Relaxed structures: amorphous Al80Mg20 oxide

A learned potential made each cell by melting and quenching, and DFT then relaxed it at 0 K.

A cell of the glass, with its volume free (Al34Mg8O59), relaxed in r2SCAN+rVV10:
101
Lattice="10.4619 0 0 0 10.4619 0 0 0 10.4619" pbc="T T T"
O 8.204 4.582 0.116
Al 4.235 5.138 0.123
Al 6.566 3.859 0.253
O 2.48 5.575 0.262
Mg 6.668 7.924 0.351
O 5.231 9.238 0.768
O 7.849 0.002 0.929
Al 1.637 10.073 0.885
Al 3.098 2.494 1.076
Mg 9.378 9.333 1.062
O 2.637 8.529 1.248
O 8.378 7.657 1.293
O 1.719 1.421 1.389
O 9.368 2.083 1.422
O 0.334 4.044 1.433
O 5.289 4.387 1.441
Al 8.995 3.849 1.482
O 4.464 1.562 1.559
Al 1.649 5.164 1.793
O 0.565 6.678 1.949
O 7.242 3.057 2.035
Al 0.479 2.392 2.132
Al 4.963 10.366 2.083
Al 7.978 1.205 2.193
O 0.509 9.654 2.294
O 2.729 3.741 2.357
Al 9.366 6.898 2.464
Al 1.965 7.653 2.53
Al 5.55 2.55 2.556
O 8.843 5.173 2.799
O 6.292 0.868 2.955
O 2.611 6.062 3.153
O 4.047 9.833 3.461
Mg 6.896 5.096 3.575
O 8.672 0.766 3.749
O 10.324 2.819 3.777
Al 3.735 4.592 3.752
O 9.514 8.055 3.883
O 4.828 3.107 4.03
Al 0.338 9.309 3.978
O 5.101 5.643 4.055
O 1.677 8.155 4.191
Al 9.652 4.402 4.265
O 7.113 6.96 4.384
Mg 6.994 0.384 4.746
O 0.475 5.303 4.913
Al 9.641 1.58 4.968
Al 1.826 6.462 4.982
O 0.37 0.203 5.136
O 8.113 4.322 5.113
Al 4.038 9.596 5.141
Al 8.355 7.834 5.174
Al 5.593 6.744 5.295
O 2.966 4.986 5.418
O 2.453 2.227 5.686
Mg 4.373 2.237 5.749
O 4.414 7.98 5.743
O 7.709 9.313 5.739
O 5.298 0.3 5.847
Mg 1.357 3.833 6.149
Al 1.635 0.829 6.225
O 8.199 1.383 6.28
O 10.29 2.66 6.325
O 2.821 9.968 6.43
Al 7.994 5.4 6.501
O 9.022 6.835 6.455
O 1.74 7.242 6.58
O 6.381 6.038 6.77
Al 3.537 4.847 7.112
Al 8.294 10.198 7.111
O 4.648 3.52 7.214
Al 8.945 2.658 7.44
Al 3.247 7.83 7.372
Mg 0.021 7.625 7.545
Al 5.428 10.334 7.604
O 4.175 6.33 7.729
O 9.792 9.506 7.672
O 8.51 4.365 7.874
O 1.984 4.742 7.936
O 1.447 0.845 8.013
O 4.424 1.193 8.224
O 4.324 9.089 8.268
O 6.999 10.21 8.28
Al 3.03 0.104 8.419
Al 5.778 6.259 8.545
O 9.168 1.501 8.748
Al 10.449 0.268 8.783
Al 4.861 2.843 8.857
O 2.379 7.7 9.019
O 10.349 6.286 9.092
Al 8.718 5.652 9.247
Al 1.662 6.03 9.168
O 7.371 6.803 9.166
O 5.584 4.671 9.374
Mg 7.536 0.899 9.761
O 6.357 2.383 9.776
O 3.607 3.305 10.071
O 2.926 10.239 10.1
O 4.853 6.904 10.203
Al 3.764 8.505 10.269
O 0.231 9.938 10.263

A cell of the glass, with its volume free (Al34Mg9O60), relaxed in r2SCAN+rVV10:
103
Lattice="10.4892 0 0 0 10.4892 0 0 0 10.4892" pbc="T T T"
O 0.956 4.94 0.023
O 8.862 3.937 0.149
O 2.311 0.675 0.232
Al 0.586 0.933 0.276
O 5.845 4.622 0.292
Al 6.34 1.27 0.388
Al 0.459 6.579 0.516
O 3.894 8.717 0.636
O 4.782 1.833 0.945
Mg 4.235 3.993 1.334
O 9.414 6.63 1.341
Al 3.482 7.166 1.498
O 1.664 7.182 1.606
O 0.026 1.736 1.739
O 7.402 1.723 1.677
Mg 6.456 6.082 1.733
O 8.707 9.457 1.707
Mg 2.967 10.012 1.762
Mg 9.325 4.724 1.98
O 2.812 2.979 2.399
O 4.48 5.96 2.437
O 7.525 4.633 2.522
Al 8.948 7.901 2.509
O 1.204 9.655 2.606
Mg 8.792 0.788 2.762
Al 1.14 2.649 2.771
Al 7.056 3.021 2.838
O 4.086 0.282 3.118
O 7.319 7.523 3.091
O 3.376 8.126 3.135
Al 3.998 1.963 3.233
O 0.397 4.19 3.201
Al 1.469 7.938 3.288
O 5.356 3.172 3.363
O 10.183 7.661 3.763
O 7.997 2.229 4.08
Al 3.959 6.614 4.098
Al 0.775 10.404 4.123
O 1.342 1.589 4.205
O 2.116 6.431 4.249
Mg 3.935 9.504 4.495
O 9.545 10.452 4.494
Al 1.156 5.035 4.556
Al 6.859 7.494 4.765
O 3.693 2.301 5.002
O 5.162 7.839 5.005
Al 4.858 3.614 5.072
O 1.793 9.268 5.052
O 4.341 5.277 5.302
O 7.45 6.03 5.433
Mg 9.447 7.049 5.505
Al 2.066 2.315 5.734
Al 7.554 2.414 5.72
O 10.381 5.388 5.7
O 2.103 4.148 5.836
O 7.984 8.591 5.978
Al 8.775 10.256 6.062
O 5.981 3.029 6.247
O 0.251 2.388 6.392
O 4.258 9.864 6.388
O 8.383 3.703 6.533
O 7.537 0.891 6.587
Al 10.08 3.941 6.61
O 3.204 7.337 6.639
Al 1.818 8.438 6.569
Al 3.18 5.482 6.78
Al 4.766 8.211 6.905
Al 7.563 5.205 6.973
O 0.234 7.814 6.969
O 2.233 1.212 7.181
O 10.053 10.372 7.343
O 8.787 6.436 7.568
O 6.111 7.293 7.602
Al 0.539 1.31 7.727
Al 7.745 7.834 7.663
Mg 6.005 1.707 7.791
Al 3.421 10.46 7.832
O 1.846 5.738 8.023
Al 0.118 6.266 7.984
O 10.201 4.506 8.239
O 4.198 5.146 8.226
O 1.906 9.333 8.167
O 6.885 4.886 8.55
O 4.407 8.881 8.638
Al 10.418 9.03 8.57
O 4.374 1.122 8.764
O 8.537 8.751 8.889
O 0.344 2.076 9.35
Al 5.498 5.786 9.329
Al 2.687 5.004 9.437
Mg 2.753 8.003 9.429
O 6.88 2.195 9.473
O 0.45 7.447 9.456
Al 10.348 3.752 9.774
Al 7.243 3.845 9.946
O 3.119 3.475 10.112
Al 5.377 8.755 10.14
O 10.145 10.106 10.073
Al 3.553 1.815 10.173
O 3.442 6.326 10.352
O 6.101 7.178 10.383
O 6.637 10.03 10.419
Al 8.434 9.566 10.47

A cell of the glass, with its volume free (Al34Mg8O59), relaxed in r2SCAN+rVV10:
101
Lattice="10.2762 0 0 0 10.2762 0 0 0 10.2762" pbc="T T T"
O 4.328 1.368 0.126
Mg 8.02 6.992 0.149
Al 7.64 9.9 0.249
O 7.529 3.462 0.277
O 4.27 9.1 0.322
O 9.346 0.334 0.395
Al 6.091 2.182 0.396
Al 5.929 4.943 0.38
Mg 2.819 0.196 0.634
O 2.941 3.718 0.628
O 9.999 6.749 0.653
Al 2.705 5.605 0.832
O 4.46 6.002 0.791
Al 4.316 7.701 1.349
O 6.638 0.749 1.366
O 7.621 8.526 1.392
O 1.1 9.674 1.405
O 7.051 5.663 1.688
O 2.593 7.356 1.656
O 5.69 3.438 1.78
Al 7.803 3.853 2.039
Al 10.146 0.771 2.071
Al 2.135 3.379 2.141
Al 0.058 5.916 2.146
O 0.952 2.148 2.168
O 1.596 5.065 2.153
O 8.478 2.108 2.558
O 9.316 4.615 2.608
Al 1.514 8.413 2.594
O 5.241 8.268 2.855
Al 7.035 1.182 3.004
Al 7.032 8.588 2.98
O 0.255 7.335 3.339
O 3.37 3.247 3.363
Al 6.713 5.85 3.425
Mg 9.898 2.993 3.579
Al 5.155 3.652 3.56
O 2.659 9.317 3.591
O 0.05 0.194 3.772
O 7.057 4.171 3.83
O 7.488 10.004 3.826
O 5.029 5.642 3.916
O 5.813 1.933 4.034
O 7.705 7.234 3.961
Al 4.218 8.832 4.205
Al 9.357 7.376 4.712
Mg 1.745 0.302 4.84
O 1.04 3.299 4.861
Al 2.82 3.438 5.069
Mg 8.875 0.183 5.16
O 8.946 2.262 5.291
O 4.728 10.076 5.353
Mg 7.287 3.189 5.506
O 4.644 3.627 5.468
O 2.596 5.22 5.519
Al 4.236 5.943 5.523
O 3.994 7.719 5.542
Al 4.851 1.599 5.555
O 9.589 5.847 5.587
O 3.003 1.715 5.753
O 9.679 8.611 5.97
Al 0.033 2.798 6.231
Al 1.006 5.538 6.195
O 2.181 9.563 6.652
O 7.608 10.122 6.672
O 6.057 2.103 6.794
Al 4.02 9.147 6.774
O 7.545 7.261 7.032
O 0.723 1.472 7.085
O 7.573 4.344 7.084
O 5.06 5.827 7.066
Al 8.513 5.791 7.08
O 0.553 4.178 7.241
O 1.042 6.877 7.278
Al 0.86 8.622 7.368
Mg 5.6 4.006 7.452
Al 8.362 8.826 7.53
Al 2.419 1.122 7.562
Al 7.193 1.148 7.694
O 4.001 0.388 7.905
Al 6.014 6.983 7.996
O 5.11 8.508 8.065
O 8.608 2.006 8.157
O 9.892 9.712 8.233
O 2.76 2.859 8.282
Al 10.155 1.376 8.745
O 9.26 5.795 8.684
Al 1.386 3.883 8.813
Mg 8.666 3.799 9.011
Al 0.493 6.594 9.247
O 1.225 8.198 9.232
O 7.821 8.654 9.222
Al 4.945 9.981 9.224
O 6.51 0.656 9.272
O 1.55 0.622 9.361
O 5.32 3.592 9.421
O 6.523 6.104 9.42
O 1.805 5.45 9.535
O 0.157 2.967 9.569
Al 3.772 2.844 9.69
Al 0.43 9.542 9.965

A cell of the glass, with its volume free (Al34Mg9O60), relaxed in r2SCAN+rVV10:
103
Lattice="10.3769 0 0 0 10.3769 0 0 0 10.3769" pbc="T T T"
O 2.734 3.891 0.099
O 2.763 8.315 0.233
O 7.142 8.402 0.236
O 5.529 4.199 0.306
Mg 1.656 5.529 0.288
Mg 1.958 1.875 0.401
Al 7.875 10.003 0.407
O 0.155 6.79 0.56
O 8.114 5.592 0.905
Al 4.85 0.523 0.952
O 5.068 7.059 0.971
O 6.58 0.717 1.13
O 3.721 1.791 1.238
Al 4.135 3.503 1.227
O 7.956 3.045 1.379
O 0.29 1.898 1.531
Al 6.784 4.373 1.63
Al 3.81 8.083 1.615
Mg 10.148 8.477 1.624
O 0.582 4.544 1.784
Mg 6.904 7.218 1.938
Al 9.591 5.815 1.976
O 4.518 9.635 2.059
O 8.684 9.924 2.134
Al 9.533 3.133 2.188
Al 7.044 1.813 2.481
O 5.713 3.061 2.522
O 0.956 9.632 2.507
Al 10.17 0.654 2.684
O 3.452 4.297 2.669
O 6.422 5.531 2.908
O 9.282 7.271 2.889
Al 1.778 4.538 3.161
O 8.782 1.799 3.328
O 9.088 4.537 3.256
O 3.621 7.884 3.422
O 6.476 8.36 3.573
Al 7.651 9.69 3.65
O 6.374 0.597 3.844
O 1.569 6.154 3.787
Al 4.841 9.38 3.812
Al 4.962 3.923 3.953
Al 1.597 9.781 4.095
O 0.759 1.019 4.248
O 3.22 0.105 4.401
Mg 6.399 6.558 4.542
O 1.513 3.51 4.578
Al 3.05 6.675 4.556
Mg 10.144 6.928 4.683
Al 2.44 1.952 4.824
O 4.108 2.597 4.837
Al 8.205 4.43 4.815
O 4.421 5.459 4.798
O 6.585 3.693 4.978
O 8.747 9.85 4.981
Mg 9.342 1.583 5.242
O 8.233 6.136 5.324
O 1.133 8.632 5.34
Mg 6.001 1.841 5.581
O 4.76 9.001 5.603
O 9.377 3.471 5.734
Al 0.581 4.116 6.034
O 0.451 5.837 6.242
Al 3.596 10.31 6.211
O 2.076 1.087 6.408
O 3.033 6.667 6.381
O 5.9 6.702 6.493
Al 4.505 5.671 6.576
O 7.821 1.323 6.688
Al 8.323 9.992 6.683
O 4.949 0.775 6.891
Al 5.607 8.38 6.992
Al 1.113 9.235 7.012
Mg 7.822 6.755 7.126
O 7.303 8.721 7.229
O 1.632 3.609 7.349
Al 1.596 6.441 7.396
O 9.93 9.931 7.438
O 2.818 9.41 7.541
Al 1.497 1.888 7.927
O 4.539 4.563 7.922
O 0.954 7.889 8.143
O 10.012 2.043 8.204
Al 8.087 2.191 8.327
Al 4.725 1.42 8.475
O 3.21 2.276 8.622
O 6.139 2.405 8.629
Al 2.916 4.058 8.642
O 9.097 6.613 8.61
O 4.852 8.13 8.582
O 7.929 3.958 8.758
O 2.146 5.66 8.814
Al 6.022 4.167 8.962
O 6.572 6.011 9.033
Al 9.995 0.4 9.085
Al 3.414 9.082 9.184
O 1.363 0.659 9.314
Al 10.166 7.698 9.435
O 8.268 0.757 9.454
Al 8.204 5.484 9.536
O 4.479 0.092 9.65
Al 5.871 7.428 9.845
O 9.722 9.253 10.155

A cell of the glass, with its volume free (Al34Mg8O59), relaxed in r2SCAN+rVV10:
101
Lattice="10.3028 0 0 0 10.3028 0 0 0 10.3028" pbc="T T T"
Al 4.032 4.71 0.031
Al 5.708 7.397 0.017
O 0.449 7.899 0.067
Mg 9.415 6.261 0.234
O 3.289 8.726 0.258
Al 2.128 7.395 0.512
Al 7.14 4.737 0.634
O 5.602 3.838 0.764
O 0.442 4.688 0.82
O 4.671 6.274 0.849
O 9.503 1.08 1.024
Al 9.844 2.89 0.953
O 4.437 1.211 1.133
O 5.645 8.721 1.217
Mg 0.741 10.076 1.211
Al 7.852 0.579 1.419
O 3.295 4.507 1.71
Al 4.078 9.854 1.722
O 8.249 5.564 1.76
O 1.264 2.543 1.9
Al 5.309 2.553 1.983
Al 1.64 4.274 2.054
O 6.9 1.788 2.205
O 2.248 6.949 2.192
O 2.438 9.958 2.363
Al 3.874 6.111 2.491
O 7.807 9.521 2.572
O 9.407 3.316 2.776
O 0.203 8.78 2.816
Al 6.134 8.605 2.954
Al 9.246 5.091 3.18
O 0.881 5.196 3.395
Al 0.888 7.102 3.396
O 4.734 7.454 3.39
O 5.105 10.052 3.4
Al 0.456 2.352 3.454
O 5.194 3 3.694
Al 8.853 8.54 3.66
O 9.454 6.839 3.825
Al 1.57 9.693 3.855
O 0.288 0.694 3.997
Mg 6.554 1.514 4.108
O 3.809 5.345 4.143
O 7.185 7.805 4.154
O 8.118 4.86 4.568
O 1.431 2.906 4.813
O 1.619 8.083 4.761
O 2.743 0.271 5.046
Al 4.954 4.151 5.048
Al 4.447 10.133 5.043
O 8.347 1.891 5.076
Al 7.396 6.384 5.107
Al 4.392 6.92 5.102
Mg 2.182 4.696 5.251
Al 9.557 0.684 5.437
O 8.993 9.32 5.375
Al 8.09 3.515 5.655
O 5.783 5.889 5.697
O 5.646 0.848 5.827
Al 1.972 1.632 5.923
O 4.757 8.598 5.893
O 6.39 3.427 6.046
O 3.708 3.796 6.231
O 0.784 5.685 6.183
O 3.159 6.558 6.329
Al 1.571 7.34 6.394
O 0.404 1.067 6.67
O 8.079 6.762 6.753
Al 6.198 1.992 7.026
Al 8.68 8.528 6.955
O 8.805 4.159 7.137
Al 9.681 5.829 7.19
O 10.287 7.721 7.283
O 2.719 1.854 7.476
Al 5.411 8.971 7.492
O 7.116 9.344 7.494
O 7.85 1.783 7.898
Al 3.769 3.291 7.935
Mg 6.278 5.863 7.885
O 2.225 8.316 7.993
Mg 3.535 6.545 8.209
O 5.246 2.399 8.377
O 9.332 9.562 8.428
Mg 1.135 1.518 8.473
O 5.262 7.552 8.55
O 4.531 10.106 8.486
Al 8.819 3.182 8.622
O 4.658 4.943 8.594
Al 7.906 0.17 8.651
O 10.101 5.518 8.847
Al 0.541 8.719 8.759
Al 3 9.547 9.034
O 0.135 2.896 9.295
O 2.726 3.612 9.415
Al 1.195 4.579 9.499
O 1.419 10.227 9.489
O 2.402 6.026 9.735
Mg 5.336 1.108 9.758
O 7.083 6.213 9.843
O 7.097 0.314 10.136
O 8.264 3.541 10.258

A cell of the glass, with its volume free (Al34Mg9O60), relaxed in r2SCAN+rVV10:
103
Lattice="10.5097 0 0 0 10.5097 0 0 0 10.5097" pbc="T T T"
Al 6.368 3.17 0.032
O 4.538 0.33 0.131
O 10.409 2.514 0.079
O 0.283 5.062 0.101
O 9.27 8.131 0.337
Al 1.32 3.548 0.484
Al 3.296 7.582 0.477
O 4.765 3.017 0.803
Al 0.458 0.917 0.914
Al 6.013 6.878 0.908
O 7.683 3.972 0.967
O 2.031 1.9 1.143
O 4.847 8.252 1.055
Al 3.764 1.628 1.171
O 4.784 5.61 1.306
O 7.047 10.246 1.268
Al 0.86 6.012 1.431
O 0.876 9.75 1.434
O 1.946 7.383 1.583
Al 5.347 9.93 1.604
O 9.424 1.045 1.911
O 1.876 4.644 1.91
O 7.338 6.82 2.027
Al 8.826 7.707 2.017
Al 8.171 0.059 2.547
O 4.334 0.655 2.509
Mg 7.588 4.934 2.643
O 10.109 6.547 2.61
Al 4.51 5.242 3.039
Mg 1.514 8.928 3.01
O 8.662 9.008 3.188
O 0.795 2.692 3.344
Mg 9.415 2.284 3.518
Al 1.937 3.98 3.537
O 5.534 9.323 3.472
O 3.685 3.782 3.636
O 6.055 5.224 3.828
O 3.925 6.741 3.846
O 8.559 3.939 3.919
O 2.15 0.092 3.966
O 7.597 0.86 4.03
Al 3.954 10.464 4.085
Al 0.056 6.587 4.366
Al 1.362 1.53 4.526
Al 5.026 7.952 4.469
O 0.798 8.123 4.647
Mg 7.297 9.337 4.637
O 1.381 5.34 4.714
O 10.313 1.134 5.205
O 3.786 9.017 5.231
O 4.272 1.161 5.294
O 9.155 6.27 5.315
Al 6.98 1.836 5.367
O 2.165 2.928 5.445
O 5.788 3.083 5.394
Al 3.989 3.048 5.506
Al 5.805 4.851 5.52
Mg 2.949 6.395 5.533
O 6.444 7.706 5.47
Al 8.598 4.437 5.602
Mg 10.442 9.602 5.672
O 4.11 4.867 6.023
O 8.18 2.693 6.23
O 10.153 3.905 6.186
O 8.547 9.032 6.174
Al 1.274 4.264 6.292
Al 7.975 7.165 6.322
O 7.191 5.326 6.484
O 6.561 0.543 6.622
Al 9.822 2.201 6.672
Al 2.892 9.137 6.761
Al 4.818 0.887 6.952
O 1.339 9.925 7.044
O 2.883 7.464 7.156
O 3.974 2.374 7.439
Al 8.002 10.234 7.388
O 9.432 0.72 7.611
O 0.907 2.298 7.677
O 1.456 5.278 7.672
O 4.112 10.014 7.782
O 8.555 6.986 8.019
Al 0.656 0.541 8.298
Al 2.533 2.499 8.448
Al 2.173 6.664 8.524
Mg 7.148 5.345 8.567
Mg 10.161 5.713 8.793
O 8.795 4.36 8.853
O 7.666 9.535 8.926
O 2.269 0.91 9.147
O 0.718 7.392 9.245
O 5.667 4.344 9.391
Al 8.1 7.928 9.442
Al 3.482 10.218 9.434
O 2.674 3.671 9.76
O 3.355 6.238 9.81
O 10.441 10.416 9.823
O 7.58 2.06 9.89
O 6.737 6.92 9.858
O 2.589 8.849 9.977
Al 8.872 3.338 10.238
Mg 8.258 0.317 10.265
Al 4.163 4.615 10.296
Al 0.622 8.795 10.41
